Relaxed structures from a DFT study of As on Hf's site in HfZrO4 (P21)

They can include metastable forms and reference structures, such as a clean host or a free molecule. Learned potentials proposed many of the starting structures, and made any amorphous part.

A periodic cell (AsHf15O64Zr16, charge +1), relaxed in r2SCAN:
96
Lattice="-0.0046 0 10.5321 10.0993 0 5.2652 -0.0023 10.1551 5.266" pbc="T T T"
O 0.058 1.182 0.885
O 2.111 0.545 1.908
Zr 1.186 2.512 2.42
O 2.88 3.217 3.307
O 0.093 1.276 3.715
O 5.221 1.267 3.858
O 0.197 6.436 3.892
O 0.203 3.837 4.045
O 2.811 0.763 4.51
O 7.85 0.756 4.535
O 2.843 5.823 4.562
Hf 3.859 2.537 5.093
Hf 6.225 0.024 5.438
Hf 1.162 5.098 5.438
O 2.201 3.319 5.94
O 7.234 3.261 5.97
O 2.215 8.414 5.961
O 4.843 1.26 6.453
O 4.889 6.334 6.468
O 4.863 3.798 6.687
O 2.157 0.729 7.174
O 7.249 0.769 7.161
O 2.177 5.82 7.179
O 7.236 5.804 7.182
Zr 6.215 2.543 7.738
Zr 1.165 2.564 7.697
Zr 1.204 7.589 7.827
Zr 6.281 7.606 7.754
Zr 3.871 5.068 8.068
Zr 8.934 5.102 8.078
Zr 3.908 10.131 8.079
O 2.867 3.24 8.627
O 7.896 3.314 8.616
O 2.917 8.31 8.625
O 8.021 8.32 8.644
O 5.068 1.24 9.13
O 5.24 6.332 9.127
O 0.177 6.358 9.159
O 5.223 3.795 9.349
O 0.184 3.853 9.329
O 5.273 8.88 9.346
O 0.179 8.882 9.392
O 7.81 0.782 9.782
O 2.83 5.83 9.826
O 7.918 5.86 9.843
O 2.551 0.648 9.911
Hf 8.908 2.555 10.319
Hf 3.844 2.553 10.379
Hf 3.898 7.596 10.372
Hf 8.958 7.675 10.403
Hf 6.19 0.008 10.707
Hf 1.166 5.062 10.702
Hf 6.25 5.072 10.692
Hf 1.186 10.14 10.688
O 2.205 3.305 11.244
O 7.245 3.284 11.235
O 2.248 8.378 11.254
O 7.313 8.421 11.294
O 9.914 1.252 11.566
O 4.79 1.252 11.73
O 4.867 6.341 11.73
O 9.911 6.393 11.763
O 4.855 3.8 11.925
O 9.891 3.829 11.916
O 4.881 8.882 11.957
O 10.051 8.935 11.994
O 7.182 0.755 12.431
O 7.207 5.805 12.447
O 2.158 5.798 12.455
Zr 6.218 2.564 13.005
Zr 1.232 7.609 13.012
Zr 6.232 7.607 13.014
Zr 8.884 0.033 13.275
Zr 3.857 5.067 13.328
Zr 8.908 5.101 13.337
Zr 3.805 10.114 13.304
Zr 8.858 10.112 13.339
O 7.867 3.343 13.901
O 2.922 8.29 13.888
O 7.95 8.323 13.905
O 10.017 1.458 14.093
O 5.222 6.336 14.392
O 5.2 3.811 14.607
O 5.255 8.867 14.618
O 0.292 9.125 14.809
O 7.883 5.859 15.106
Hf 8.928 2.51 15.555
Hf 3.921 7.58 15.633
Hf 8.926 7.607 15.68
Hf 6.244 5.039 15.968
As 1.288 9.982 16.175
O 7.293 8.422 16.549
O 9.912 6.323 17.016
O 9.883 3.736 17.206
O 4.886 8.86 17.221
O 9.97 8.87 17.276

A periodic cell (AsHf15O64Zr16, charge -1), relaxed in r2SCAN:
96
Lattice="-0.0046 0 10.5321 10.0993 0 5.2652 -0.0023 10.1551 5.266" pbc="T T T"
O 2.157 0.694 1.914
Zr 1.118 2.56 2.451
Zr 3.894 0.002 2.82
O 2.871 3.242 3.34
O 0.212 1.273 3.894
O 5.235 1.276 3.867
O 0.192 6.335 3.877
O 0.179 3.812 4.064
O 2.855 0.739 4.561
O 7.873 0.744 4.582
O 2.848 5.827 4.572
Hf 3.859 2.546 5.091
Hf 1.163 0.018 5.431
Hf 1.166 5.081 5.434
O 2.196 3.292 5.966
O 7.241 3.268 5.968
O 2.247 8.412 5.975
O 4.853 6.341 6.449
O 4.827 1.273 6.459
O 9.707 1.41 6.648
O 4.864 3.804 6.68
O 2.143 0.702 7.22
O 7.129 0.658 7.224
O 2.154 5.807 7.184
O 7.198 5.787 7.191
Zr 6.234 2.536 7.735
Zr 1.149 2.558 7.744
Zr 1.139 7.638 7.745
Zr 6.229 7.623 7.736
Zr 8.931 0.032 8.034
Zr 3.853 5.076 8.058
Zr 8.909 5.108 8.076
O 2.889 3.223 8.62
O 7.928 3.268 8.611
O 2.87 8.335 8.612
O 7.889 8.339 8.626
O 0.028 1.396 9.009
O 5.215 1.284 9.135
O 5.213 6.349 9.115
O 0.17 6.377 9.139
O 5.237 3.822 9.342
O 0.192 3.858 9.338
O 0.188 8.91 9.325
O 5.218 8.891 9.336
O 7.891 0.76 9.823
O 2.838 5.814 9.828
O 7.893 5.838 9.834
O 2.956 0.654 9.903
Hf 8.919 2.543 10.364
Hf 3.884 2.563 10.384
Hf 3.853 7.613 10.361
Hf 8.962 7.668 10.357
Hf 6.225 0.018 10.705
Hf 1.153 5.105 10.716
Hf 6.227 5.092 10.697
Hf 6.219 10.153 10.711
O 2.186 3.271 11.229
O 7.24 3.288 11.231
O 7.235 8.35 11.223
O 2.19 8.364 11.236
O 4.852 1.281 11.747
O 9.912 1.285 11.697
O 4.844 6.347 11.718
O 9.908 6.346 11.724
O 4.858 3.811 11.939
O 9.898 3.82 11.936
O 4.848 8.878 11.932
O 9.859 8.832 11.981
O 7.208 0.732 12.45
O 2.146 5.789 12.46
O 7.196 5.788 12.455
Zr 6.236 2.555 13.009
Zr 6.243 7.633 12.987
Zr 1.149 7.663 13.009
Zr 8.935 0.014 13.341
Zr 3.84 5.081 13.327
Zr 8.904 5.098 13.341
Zr 3.867 10.152 13.311
O 7.898 3.308 13.893
O 2.906 8.308 13.872
O 7.921 8.313 13.889
O 5.228 6.347 14.381
O 0.152 8.843 14.483
O 5.217 3.816 14.607
O 5.259 8.893 14.592
O 7.892 5.831 15.112
Hf 8.943 2.513 15.633
Hf 3.918 7.607 15.597
Hf 8.91 7.65 15.625
Hf 6.23 5.06 15.967
As 1.499 10.095 16.063
O 7.236 8.373 16.505
O 9.888 6.394 17.01
O 9.926 3.884 17.198
O 4.863 8.891 17.2
O 9.891 8.918 17.154

A periodic cell (AsHf15O64Zr16, atomic moments summing to 0.9 μB), relaxed in r2SCAN:
96
Lattice="-0.0046 0 10.5321 10.0993 0 5.2652 -0.0023 10.1551 5.266" pbc="T T T"
O 2.092 0.609 1.884
Zr 1.113 2.553 2.444
O 2.87 3.222 3.321
O 0.184 1.285 3.881
O 5.226 1.273 3.864
O 0.193 6.385 3.881
O 0.184 3.834 4.058
O 2.834 0.739 4.529
O 7.868 0.747 4.572
O 2.853 5.817 4.571
Hf 3.849 2.545 5.088
Hf 1.158 0.023 5.435
Hf 6.217 0.014 5.443
Hf 1.167 5.093 5.441
O 2.189 3.302 5.96
O 7.232 3.262 5.977
O 2.235 8.384 5.95
O 4.82 1.269 6.454
O 4.872 6.339 6.455
O 9.759 1.365 6.584
O 4.861 3.802 6.685
O 2.142 0.715 7.202
O 7.138 0.679 7.223
O 2.16 5.814 7.187
O 7.211 5.797 7.189
Zr 6.221 2.534 7.744
Zr 1.144 2.567 7.742
Zr 6.255 7.623 7.737
Zr 1.158 7.617 7.79
Zr 8.921 0.045 8.043
Zr 3.86 5.074 8.063
Zr 8.916 5.121 8.08
Zr 3.894 10.149 8.082
O 2.876 3.228 8.627
O 7.919 3.282 8.612
O 2.892 8.316 8.601
O 7.973 8.326 8.614
O 0.029 1.402 9.007
O 5.137 1.268 9.139
O 5.226 6.347 9.115
O 0.174 6.374 9.152
O 5.228 3.811 9.347
O 0.183 3.861 9.338
O 0.188 8.911 9.342
O 5.24 8.893 9.325
O 7.862 0.778 9.81
O 2.84 5.817 9.831
O 7.903 5.848 9.844
O 2.814 0.609 9.9
Hf 3.86 2.562 10.386
Hf 8.912 2.561 10.357
Hf 3.871 7.608 10.363
Hf 8.959 7.67 10.372
Hf 6.21 0.021 10.705
Hf 1.155 5.098 10.715
Hf 6.23 5.087 10.695
O 2.172 3.268 11.234
O 7.233 3.286 11.236
O 2.208 8.374 11.234
O 7.262 8.372 11.232
O 4.815 1.269 11.744
O 9.896 1.29 11.689
O 4.852 6.346 11.72
O 9.905 6.377 11.746
O 4.846 3.806 11.929
O 9.893 3.835 11.932
O 4.862 8.879 11.929
O 9.967 8.901 11.947
O 7.192 0.734 12.449
O 2.147 5.795 12.46
O 7.195 5.79 12.454
Zr 6.225 2.561 13.01
Zr 6.25 7.63 12.99
Zr 1.182 7.655 13.003
Zr 8.921 0.046 13.332
Zr 3.842 5.076 13.325
Zr 8.897 5.101 13.346
Zr 3.843 10.134 13.296
O 7.886 3.313 13.897
O 2.925 8.287 13.865
O 7.96 8.315 13.862
O 5.231 6.343 14.381
O 5.207 3.814 14.606
O 0.252 8.944 14.602
O 5.272 8.886 14.588
O 7.889 5.845 15.113
Hf 8.938 2.52 15.629
Hf 3.946 7.589 15.593
Hf 8.915 7.647 15.639
Hf 6.236 5.048 15.97
As 1.438 9.97 16.093
O 7.249 8.39 16.506
O 9.899 6.391 17.011
O 9.911 3.87 17.202
O 4.867 8.879 17.196
O 9.918 8.916 17.203

A periodic cell (AsHf31O128Zr32, charge +1), relaxed in r2SCAN:
192
Lattice="10.1016 -10.1551 -0.0009 -10.1016 -10.1551 0.0009 -10.097 0 -10.5312" pbc="T T T"
Hf -13.958 -15.247 -10.371
Hf -8.931 -15.221 -10.365
Hf -13.995 -10.15 -10.359
Hf -8.931 -10.138 -10.365
Hf -3.878 -10.127 -10.371
Hf -13.964 -5.063 -10.375
Hf -8.934 -5.043 -10.355
As -18.913 -10.32 -10.155
O -7.892 -16.996 -9.812
O -12.943 -11.922 -9.822
O -7.896 -11.94 -9.831
O -2.792 -11.888 -9.782
O -12.958 -6.86 -9.831
O -2.851 -6.867 -9.842
O -7.91 -6.844 -9.844
O -7.896 -1.732 -9.841
O -10.04 -19.12 -9.635
O -10.313 -8.868 -9.365
O -10.306 -13.976 -9.332
O -5.241 -13.951 -9.338
O -15.4 -8.891 -9.33
O -5.238 -8.875 -9.34
O -10.295 -3.757 -9.303
O -5.231 -3.81 -9.339
O -10.308 -16.576 -9.121
O -5.243 -16.498 -9.144
O -15.33 -11.434 -9.123
O -10.279 -11.42 -9.124
O -5.219 -11.417 -9.128
O -0.049 -11.366 -9.071
O -10.291 -6.315 -9.139
O -5.24 -6.337 -9.13
O -7.995 -19.769 -8.619
O -12.99 -14.526 -8.609
O -7.949 -14.511 -8.607
O -2.901 -14.51 -8.614
O -13.021 -9.433 -8.62
O -7.939 -9.425 -8.627
O -2.825 -9.377 -8.643
O -7.927 -4.33 -8.619
Zr -8.913 -17.797 -8.104
Zr -13.952 -12.699 -8.063
Zr -8.919 -12.682 -8.064
Zr -3.885 -12.689 -8.062
Zr -13.977 -7.597 -8.068
Zr -8.926 -7.593 -8.078
Zr -3.868 -7.582 -8.081
Zr -8.901 -2.559 -7.969
Zr -11.303 -10.14 -7.75
Zr -11.28 -15.236 -7.736
Zr -6.248 -15.226 -7.745
Zr -16.295 -10.172 -7.711
Zr -1.233 -10.192 -7.709
Zr -6.239 -10.134 -7.744
Zr -11.3 -5.059 -7.734
Zr -6.225 -5.064 -7.731
O -7.218 -17.091 -7.221
O -12.264 -11.984 -7.18
O -7.215 -11.973 -7.19
O -2.149 -11.991 -7.179
O -12.277 -6.888 -7.205
O -7.214 -6.892 -7.204
O -2.183 -6.881 -7.171
O -7.182 -1.847 -7.181
O 0.121 -8.892 -6.761
O -9.922 -13.963 -6.67
O -4.88 -13.961 -6.68
O -14.976 -8.878 -6.667
O -9.935 -8.882 -6.734
O -4.866 -8.878 -6.687
O -4.866 -3.8 -6.662
O -9.931 -3.812 -6.648
O -9.9 -16.514 -6.479
O -4.876 -16.493 -6.473
O -14.954 -11.413 -6.455
O -9.919 -11.42 -6.455
O -4.854 -11.419 -6.466
O -9.913 -6.336 -6.476
O -4.864 -6.331 -6.462
O 0.188 -11.438 -6.419
O -7.258 -14.496 -5.974
O -2.213 -14.48 -5.968
O -12.323 -9.398 -5.996
O -7.255 -9.394 -5.984
O -2.219 -9.419 -5.962
O 2.813 -9.396 -6.014
O -7.265 -4.314 -5.972
O -2.201 -4.327 -5.965
Hf -11.286 -7.604 -5.457
Hf -6.237 -17.763 -5.446
Hf -11.274 -12.692 -5.43
Hf -6.223 -12.697 -5.448
Hf -1.188 -12.696 -5.397
Hf -6.227 -7.605 -5.445
Hf -1.192 -7.608 -5.448
Hf -6.209 -2.543 -5.412
Hf -8.944 -15.233 -5.111
Hf -3.886 -15.226 -5.098
Hf 1.172 -10.155 -5.093
Hf -13.98 -10.132 -5.095
Hf -8.926 -10.149 -5.13
Hf -3.903 -10.136 -5.092
Hf -8.931 -5.076 -5.091
Hf -3.871 -5.081 -5.088
O -2.863 -17.017 -4.578
O -7.878 -11.941 -4.566
O -2.86 -11.931 -4.56
O 2.216 -11.929 -4.559
O -2.866 -6.886 -4.554
O 2.192 -6.867 -4.58
O -7.893 -6.848 -4.588
O -2.815 -1.756 -4.534
O -10.282 -8.888 -4.196
O -5.253 -13.948 -4.069
O -0.188 -13.946 -4.055
O -5.265 -8.874 -4.075
O -0.198 -8.874 -4.103
O 4.833 -8.876 -4.082
O -5.229 -3.798 -4.056
O -0.191 -3.792 -4.064
O -5.245 -16.487 -3.867
O -0.203 -16.485 -3.873
O -5.247 -11.406 -3.854
O -0.199 -6.328 -3.868
O -10.237 -11.415 -3.815
O -0.183 -11.412 -3.842
O 4.893 -11.418 -3.85
O -5.231 -6.34 -3.848
O -2.899 -19.55 -3.369
O -7.955 -14.515 -3.354
O -2.893 -14.494 -3.359
O -7.956 -9.435 -3.353
O 2.152 -9.434 -3.355
O 2.161 -14.515 -3.342
O -2.921 -9.438 -3.334
O -2.88 -4.348 -3.344
Zr -3.883 -17.736 -2.8
Zr -8.878 -12.685 -2.812
Zr -3.866 -12.675 -2.798
Zr 1.186 -12.67 -2.789
Zr -8.931 -7.588 -2.827
Zr -3.889 -7.617 -2.782
Zr 1.171 -7.589 -2.814
Zr -3.835 -2.52 -2.781
Zr -6.244 -15.218 -2.471
Zr -1.187 -15.197 -2.461
Zr -6.299 -10.184 -2.492
Zr -11.304 -10.107 -2.519
Zr -1.199 -10.132 -2.473
Zr 3.862 -10.137 -2.478
Zr -6.24 -5.07 -2.462
Zr -1.176 -5.024 -2.456
O -2.219 -16.97 -1.91
O -7.188 -12.015 -1.923
O -2.165 -11.96 -1.915
O 2.902 -11.974 -1.919
O -7.222 -6.918 -1.903
O -2.183 -6.859 -1.923
O 2.873 -6.895 -1.932
O -2.078 -1.826 -1.897
O -10.173 -8.686 -1.685
O -4.878 -13.954 -1.409
O 0.181 -13.923 -1.397
O -5.038 -8.899 -1.394
O 5.208 -8.87 -1.42
O 0.149 -8.849 -1.426
O -4.867 -3.805 -1.406
O 0.188 -3.697 -1.383
O -4.889 -16.485 -1.199
O 0.189 -16.442 -1.197
O -4.861 -11.423 -1.191
O 0.186 -11.389 -1.197
O 5.274 -11.418 -1.195
O -4.868 -6.351 -1.185
O 0.185 -6.285 -1.209
O -9.814 -11.168 -0.988
O 2.842 -14.48 -0.698
O -2.215 -14.444 -0.705
O -2.266 -9.359 -0.727
O 2.832 -9.399 -0.714
O 7.847 -9.387 -0.734
O -2.19 -4.286 -0.684
O 2.836 -4.315 -0.705
O -7.56 -9.499 -0.613
Hf -1.167 -17.79 -0.244
Hf -6.189 -12.709 -0.177
Hf -1.174 -12.675 -0.168
Hf 3.875 -12.683 -0.172
Hf -1.187 -7.582 -0.187
Hf 3.857 -7.605 -0.176
Hf -6.252 -7.585 -0.147
Hf -1.145 -2.467 -0.135

A periodic cell (AsHf31O128Zr32, charge -1), relaxed in r2SCAN:
192
Lattice="10.1016 -10.1551 -0.0009 -10.1016 -10.1551 0.0009 -10.097 0 -10.5312" pbc="T T T"
Hf -13.952 -15.25 -10.365
Hf -8.928 -15.212 -10.358
Hf -3.873 -10.163 -10.356
Hf -13.972 -10.14 -10.361
Hf -8.919 -10.143 -10.364
Hf -13.961 -5.058 -10.365
Hf -8.916 -5.071 -10.369
As -18.668 -10.213 -10.257
O -7.894 -17.039 -9.831
O -2.855 -11.964 -9.836
O -12.936 -11.936 -9.83
O -7.898 -11.947 -9.837
O -12.945 -6.868 -9.832
O -7.889 -6.868 -9.833
O -2.836 -6.881 -9.828
O -7.834 -1.729 -9.821
O -5.241 -13.96 -9.338
O -10.289 -13.925 -9.329
O -15.328 -8.868 -9.312
O -10.289 -8.871 -9.339
O -5.255 -8.878 -9.336
O -10.28 -3.815 -9.342
O -5.219 -3.805 -9.346
O -5.226 -16.494 -9.131
O -10.253 -16.429 -9.13
O -0.233 -11.488 -9.069
O -15.311 -11.417 -9.13
O -10.275 -11.401 -9.135
O -5.244 -11.425 -9.126
O -0.383 -8.742 -9.136
O -10.273 -6.34 -9.129
O -5.221 -6.342 -9.124
O -7.928 -19.618 -8.618
O -12.982 -14.518 -8.61
O -7.934 -14.509 -8.606
O -2.892 -14.53 -8.604
O -2.951 -9.495 -8.573
O -12.984 -9.436 -8.614
O -7.938 -9.445 -8.609
O -7.924 -4.338 -8.625
Zr -8.972 -17.753 -8.076
Zr -13.952 -12.685 -8.067
Zr -8.913 -12.669 -8.067
Zr -3.857 -12.675 -8.068
Zr -13.959 -7.596 -8.061
Zr -8.908 -7.601 -8.068
Zr -3.849 -7.615 -8.068
Zr -8.948 -2.521 -8.049
Zr -1.157 -10.126 -7.757
Zr -11.279 -15.208 -7.727
Zr -6.238 -15.228 -7.73
Zr -16.29 -10.155 -7.705
Zr -11.275 -10.134 -7.739
Zr -6.222 -10.137 -7.734
Zr -11.281 -5.063 -7.741
Zr -6.227 -5.061 -7.742
O -7.212 -17.071 -7.19
O -12.247 -11.98 -7.194
O -7.205 -11.977 -7.186
O -2.175 -11.996 -7.165
O -12.246 -6.905 -7.196
O -7.201 -6.897 -7.195
O -2.155 -6.889 -7.181
O -7.209 -1.819 -7.189
O -4.869 -13.958 -6.674
O -9.914 -13.948 -6.663
O -14.948 -8.878 -6.658
O -9.916 -8.872 -6.692
O -4.87 -8.871 -6.665
O -9.92 -3.799 -6.672
O -4.868 -3.797 -6.678
O 0.229 -8.882 -6.614
O -9.906 -16.486 -6.466
O -4.85 -16.495 -6.467
O -14.944 -11.414 -6.465
O -9.892 -11.407 -6.483
O -4.857 -11.411 -6.461
O 0.197 -11.415 -6.454
O -9.898 -6.334 -6.468
O -4.851 -6.334 -6.462
O -7.252 -14.486 -5.963
O -2.193 -14.498 -5.965
O -12.295 -9.41 -5.973
O -7.248 -9.397 -5.966
O -2.192 -9.393 -5.967
O 2.871 -9.422 -5.97
O -7.255 -4.328 -5.973
O -2.201 -4.319 -5.962
Hf -6.227 -17.763 -5.442
Hf -11.266 -12.673 -5.435
Hf -6.221 -12.688 -5.438
Hf -1.177 -12.685 -5.44
Hf -11.269 -7.608 -5.439
Hf -6.219 -7.602 -5.436
Hf -1.166 -7.609 -5.434
Hf -6.224 -2.533 -5.441
Hf -8.925 -15.221 -5.085
Hf -3.874 -15.227 -5.099
Hf -13.963 -10.142 -5.078
Hf -8.921 -10.147 -5.106
Hf -3.866 -10.141 -5.109
Hf 1.176 -10.14 -5.092
Hf -8.925 -5.071 -5.093
Hf -3.873 -5.07 -5.096
O -2.849 -17.028 -4.574
O 2.206 -11.952 -4.566
O -7.887 -11.937 -4.56
O -2.842 -11.939 -4.561
O -7.893 -6.859 -4.574
O -2.844 -6.87 -4.564
O 2.202 -6.872 -4.567
O -2.852 -1.797 -4.571
O -5.242 -13.952 -4.071
O -0.189 -13.949 -4.069
O -10.27 -8.874 -4.119
O -5.24 -8.878 -4.073
O 4.852 -8.876 -4.069
O -5.253 -3.807 -4.074
O -0.197 -3.789 -4.058
O -0.2 -8.871 -4.048
O -5.226 -16.494 -3.863
O -0.191 -16.488 -3.866
O -10.294 -11.406 -3.913
O -5.218 -11.416 -3.865
O -0.176 -11.41 -3.862
O 4.87 -11.417 -3.866
O -5.227 -6.342 -3.857
O -0.179 -6.332 -3.861
O -2.885 -14.514 -3.353
O -2.884 -19.589 -3.347
O -7.945 -14.531 -3.34
O 2.157 -14.529 -3.338
O -7.945 -9.455 -3.312
O -2.894 -9.442 -3.344
O 2.16 -9.44 -3.345
O -2.897 -4.371 -3.341
Zr -3.855 -17.758 -2.793
Zr -8.937 -12.654 -2.789
Zr -3.849 -12.683 -2.807
Zr 1.185 -12.677 -2.802
Zr -8.938 -7.597 -2.797
Zr -3.864 -7.603 -2.798
Zr 1.183 -7.598 -2.798
Zr -3.869 -2.525 -2.794
Zr -6.237 -15.219 -2.476
Zr -1.181 -15.215 -2.455
Zr -11.256 -10.151 -2.458
Zr -6.223 -10.159 -2.489
Zr -1.179 -10.134 -2.471
Zr 3.873 -10.141 -2.47
Zr -6.237 -5.077 -2.465
Zr -1.184 -5.056 -2.457
O -2.19 -17.007 -1.908
O -7.179 -12.003 -1.93
O -2.143 -11.979 -1.93
O 2.89 -11.983 -1.924
O -7.198 -6.941 -1.911
O -2.155 -6.905 -1.923
O 2.891 -6.9 -1.923
O -2.203 -1.824 -1.906
O -10.068 -8.76 -1.537
O -4.856 -13.961 -1.413
O 0.185 -13.938 -1.399
O -4.863 -8.876 -1.407
O 0.184 -8.875 -1.402
O 5.228 -8.877 -1.409
O -4.872 -3.804 -1.41
O 0.199 -3.825 -1.395
O -9.942 -11.478 -1.323
O -4.864 -16.492 -1.196
O 0.204 -16.46 -1.196
O -4.819 -11.423 -1.21
O 0.201 -11.403 -1.204
O 5.229 -11.417 -1.197
O -4.847 -6.335 -1.194
O 0.197 -6.346 -1.199
O -2.199 -14.464 -0.697
O 2.854 -14.496 -0.702
O -2.199 -9.407 -0.702
O 2.847 -9.405 -0.707
O 7.883 -9.416 -0.685
O -2.192 -4.329 -0.698
O 2.862 -4.322 -0.699
O -7.121 -9.511 -0.619
Hf -1.144 -17.808 -0.167
Hf -6.169 -12.702 -0.202
Hf -1.165 -12.672 -0.171
Hf 3.878 -12.692 -0.17
Hf -1.171 -7.606 -0.17
Hf 3.885 -7.61 -0.172
Hf -1.133 -2.49 -0.175
Hf -6.204 -7.592 -0.149

A periodic cell (AsHf31O128Zr32, atomic moments summing to 0.8 μB), relaxed in r2SCAN:
192
Lattice="10.1016 -10.1551 -0.0009 -10.1016 -10.1551 0.0009 -10.097 0 -10.5312" pbc="T T T"
Hf -13.949 -15.26 -10.364
Hf -8.933 -15.211 -10.359
Hf -3.876 -10.152 -10.354
Hf -13.985 -10.147 -10.361
Hf -8.924 -10.142 -10.362
Hf -13.964 -5.064 -10.368
Hf -8.92 -5.063 -10.359
As -18.738 -10.352 -10.239
O -7.855 -1.771 -9.852
O -7.911 -17.047 -9.827
O -12.943 -11.935 -9.83
O -7.895 -11.947 -9.835
O -2.827 -11.947 -9.826
O -12.953 -6.873 -9.83
O -7.897 -6.863 -9.834
O -2.842 -6.885 -9.828
O -5.238 -13.963 -9.339
O -10.293 -13.931 -9.328
O -15.371 -8.887 -9.317
O -10.301 -8.869 -9.341
O -5.257 -8.88 -9.335
O -10.287 -3.788 -9.321
O -5.218 -3.816 -9.343
O -0.341 -8.783 -9.195
O -5.24 -16.504 -9.14
O -10.267 -16.445 -9.129
O -15.325 -11.432 -9.137
O -10.277 -11.404 -9.129
O -5.232 -11.429 -9.128
O -0.122 -11.417 -9.11
O -10.28 -6.33 -9.131
O -5.226 -6.347 -9.122
O -8.001 -19.713 -8.654
O -12.985 -14.522 -8.607
O -7.94 -14.514 -8.607
O -2.896 -14.533 -8.608
O -2.938 -9.479 -8.578
O -13.004 -9.442 -8.615
O -7.942 -9.441 -8.611
O -7.926 -4.341 -8.617
Zr -8.981 -17.765 -8.087
Zr -13.952 -12.692 -8.066
Zr -8.916 -12.672 -8.067
Zr -3.856 -12.682 -8.064
Zr -13.97 -7.602 -8.064
Zr -8.916 -7.6 -8.068
Zr -3.856 -7.613 -8.065
Zr -8.933 -2.547 -8.003
Zr -11.281 -15.211 -7.725
Zr -6.244 -15.233 -7.737
Zr -16.298 -10.166 -7.71
Zr -11.286 -10.137 -7.738
Zr -6.228 -10.142 -7.738
Zr -1.166 -10.117 -7.749
Zr -11.291 -5.066 -7.736
Zr -6.224 -5.068 -7.734
O -7.217 -17.095 -7.208
O -12.253 -11.984 -7.187
O -7.206 -11.98 -7.188
O -2.14 -11.999 -7.197
O -12.26 -6.905 -7.197
O -7.208 -6.899 -7.192
O -2.159 -6.894 -7.178
O -7.196 -1.843 -7.2
O -9.915 -13.951 -6.663
O -4.871 -13.964 -6.679
O -14.959 -8.884 -6.664
O -9.923 -8.876 -6.692
O -4.874 -8.877 -6.667
O -9.922 -3.809 -6.658
O -4.866 -3.801 -6.671
O 0.206 -8.882 -6.629
O -9.907 -16.492 -6.47
O -4.862 -16.5 -6.471
O -14.954 -11.414 -6.467
O -9.904 -11.411 -6.468
O -4.848 -11.418 -6.467
O 0.199 -11.42 -6.452
O -9.906 -6.337 -6.467
O -4.856 -6.337 -6.457
O -7.252 -14.497 -5.968
O -2.202 -14.491 -5.968
O -12.304 -9.41 -5.975
O -7.252 -9.403 -5.968
O -2.197 -9.399 -5.966
O 2.848 -9.425 -6.001
O -7.257 -4.329 -5.968
O -2.2 -4.324 -5.957
Hf -6.234 -17.769 -5.449
Hf -11.266 -12.681 -5.427
Hf -6.218 -12.696 -5.446
Hf -1.179 -12.687 -5.434
Hf -11.275 -7.61 -5.44
Hf -6.225 -7.607 -5.435
Hf -1.175 -7.607 -5.43
Hf -6.218 -2.542 -5.429
Hf -8.93 -15.226 -5.093
Hf -3.88 -15.232 -5.102
Hf -13.969 -10.145 -5.082
Hf -8.925 -10.147 -5.106
Hf -3.876 -10.139 -5.108
Hf 1.168 -10.142 -5.089
Hf -8.926 -5.079 -5.085
Hf -3.872 -5.077 -5.09
O -2.855 -17.029 -4.576
O -7.883 -11.943 -4.564
O -2.846 -11.939 -4.572
O 2.21 -11.947 -4.569
O -7.896 -6.864 -4.571
O -2.854 -6.877 -4.554
O 2.196 -6.876 -4.573
O -2.842 -1.79 -4.559
O -5.244 -13.957 -4.073
O -0.189 -13.948 -4.066
O -10.28 -8.876 -4.118
O -5.25 -8.881 -4.071
O -0.206 -8.872 -4.051
O 4.847 -8.883 -4.076
O -5.241 -3.806 -4.064
O -0.191 -3.791 -4.058
O -5.233 -16.498 -3.866
O -0.195 -16.489 -3.865
O -10.274 -11.41 -3.864
O -5.224 -11.42 -3.872
O -0.178 -11.411 -3.861
O 4.881 -11.423 -3.859
O -0.185 -6.332 -3.862
O -5.23 -6.346 -3.849
O -2.888 -14.515 -3.356
O 2.161 -9.44 -3.352
O -2.886 -19.585 -3.348
O -7.946 -14.529 -3.343
O 2.159 -14.527 -3.336
O -7.952 -9.453 -3.323
O -2.907 -9.447 -3.337
O -2.889 -4.363 -3.338
Zr -3.863 -17.755 -2.793
Zr -8.908 -12.667 -2.798
Zr -3.848 -12.685 -2.814
Zr 1.186 -12.676 -2.799
Zr -8.942 -7.595 -2.795
Zr -3.877 -7.615 -2.788
Zr 1.179 -7.599 -2.8
Zr -3.848 -2.524 -2.788
Zr -6.237 -15.227 -2.477
Zr -1.184 -15.214 -2.456
Zr -6.248 -10.18 -2.503
Zr -11.266 -10.121 -2.464
Zr -1.185 -10.135 -2.47
Zr 3.872 -10.145 -2.471
Zr -6.238 -5.077 -2.46
Zr -1.178 -5.046 -2.455
O -2.194 -17.01 -1.91
O -7.162 -12.033 -1.94
O -2.146 -11.98 -1.93
O 2.897 -11.985 -1.923
O -7.209 -6.944 -1.905
O -2.166 -6.891 -1.921
O 2.887 -6.904 -1.927
O -2.118 -1.833 -1.914
O -10.062 -8.76 -1.529
O -4.854 -13.967 -1.415
O 0.185 -13.935 -1.398
O -4.944 -8.892 -1.397
O 0.172 -8.867 -1.403
O 5.224 -8.88 -1.411
O -4.865 -3.809 -1.409
O 0.195 -3.779 -1.391
O -4.869 -16.496 -1.196
O 0.198 -16.457 -1.196
O -9.832 -11.376 -1.197
O -4.822 -11.428 -1.214
O 0.196 -11.4 -1.202
O 5.256 -11.424 -1.198
O -4.858 -6.347 -1.188
O 0.194 -6.325 -1.2
O -2.2 -14.467 -0.697
O 2.855 -14.498 -0.697
O -2.227 -9.392 -0.711
O 2.842 -9.407 -0.709
O 7.878 -9.415 -0.694
O -2.189 -4.317 -0.69
O 2.86 -4.333 -0.699
O -7.274 -9.562 -0.628
Hf -1.148 -17.799 -0.172
Hf -6.144 -12.725 -0.208
Hf -1.168 -12.674 -0.17
Hf 3.88 -12.693 -0.17
Hf -1.177 -7.598 -0.173
Hf 3.876 -7.612 -0.172
Hf -1.136 -2.49 -0.159
Hf -6.23 -7.594 -0.146
